Relaxed structures: Pm-3m CsCl(110) on Fm-3m BaO(100)

2 cells of CsCl(110) on 3 of BaO(100), with [001] along [011]; the film is strained by +1.1% and −4.7% in the plane and +1.1% along its normal. The learned potential PET-MAD placed the film on the substrate, for up to three pairs of terminations. DFT then relaxed up to 6 Å on each side of the interface, with the rest of the substrate held and the rest of the film rigid, and the same atoms of each slab alone.

The interface (21 Ba, 14 Cl, 14 Cs and 21 O atoms), relaxed in r2SCAN+rVV10:
70
Lattice="3.9007 0 0 0 11.702 0 0 0 50.4" pbc="T T F"
Ba 3.9 3.9 6.55
Ba 3.9 7.8 6.55
Ba 3.9 11.701 6.55
O 1.946 1.942 6.689
O 1.946 5.843 6.689
O 1.946 9.743 6.689
O 3.893 0.004 9.222
O 3.893 3.905 9.222
O 3.893 7.806 9.222
Ba 1.953 1.954 9.28
Ba 1.953 5.855 9.28
Ba 1.953 9.755 9.28
Ba 0 0 12.06
O 1.95 1.95 12.06
Ba 0 3.901 12.06
O 1.95 5.851 12.06
Ba 0 7.801 12.06
O 1.95 9.752 12.06
O 0 0 14.819
Ba 1.95 1.95 14.819
O 0 3.901 14.819
Ba 1.95 5.851 14.819
O 0 7.801 14.819
Ba 1.95 9.752 14.819
Ba 0 0 17.577
O 1.95 1.95 17.577
Ba 0 3.901 17.577
O 1.95 5.851 17.577
Ba 0 7.801 17.577
O 1.95 9.752 17.577
Ba 1.951 9.749 20.27
O 3.9 0.019 20.401
Ba 1.949 1.964 20.407
Ba 1.951 5.837 20.411
O 0 7.784 20.404
O 0 3.901 20.451
O 1.947 9.76 22.787
Ba 0.002 7.9 23.043
Ba 3.897 11.603 23.038
O 1.947 1.897 23.09
O 1.946 5.919 23.093
Ba 0.002 3.897 23.204
Cl 3.893 9.742 26.13
Cs 1.944 1.036 26.244
Cs 1.943 6.745 26.248
Cl 3.89 3.89 26.401
Cl 3.892 0.961 29.147
Cl 3.891 6.822 29.149
Cs 1.939 9.743 29.093
Cs 1.94 3.891 29.234
Cs 1.94 0.966 32.085
Cl 3.89 3.892 32.085
Cs 1.94 6.817 32.085
Cl 3.89 9.742 32.085
Cl 3.89 0.966 35.009
Cs 1.94 3.892 35.009
Cl 3.89 6.817 35.009
Cs 1.94 9.742 35.009
Cs 1.94 0.966 37.934
Cl 3.89 3.892 37.934
Cs 1.94 6.817 37.934
Cl 3.89 9.742 37.934
Cl 3.886 0.967 40.898
Cs 1.947 3.897 40.872
Cl 3.886 6.818 40.898
Cs 1.947 9.748 40.872
Cs 1.942 0.965 43.786
Cl 3.889 3.887 43.764
Cs 1.942 6.816 43.786
Cl 3.889 9.738 43.764

The strained slab of Pm-3m CsCl(110) alone (14 Cl and 14 Cs atoms), relaxed in r2SCAN+rVV10:
28
Lattice="3.9007 0 0 0 11.702 0 0 0 30.72" pbc="T T F"
Cs 1.937 0.967 6.58
Cl 3.884 3.891 6.599
Cs 1.937 6.816 6.58
Cl 3.874 9.737 6.598
Cl 3.882 0.97 9.467
Cs 1.936 3.892 9.492
Cl 3.882 6.82 9.472
Cs 1.929 9.744 9.491
Cs 1.931 0.966 12.439
Cl 3.881 3.892 12.439
Cs 1.931 6.817 12.439
Cl 3.881 9.743 12.439
Cl 3.881 0.966 15.364
Cs 1.931 3.892 15.364
Cl 3.881 6.817 15.364
Cs 1.931 9.743 15.364
Cs 1.931 0.966 18.288
Cl 3.881 3.892 18.288
Cs 1.931 6.817 18.288
Cl 3.881 9.743 18.288
Cs 1.938 3.897 21.226
Cs 1.938 9.748 21.226
Cl 3.878 0.967 21.252
Cl 3.878 6.818 21.252
Cs 1.933 0.965 24.14
Cl 3.881 3.887 24.118
Cs 1.933 6.816 24.14
Cl 3.881 9.738 24.118
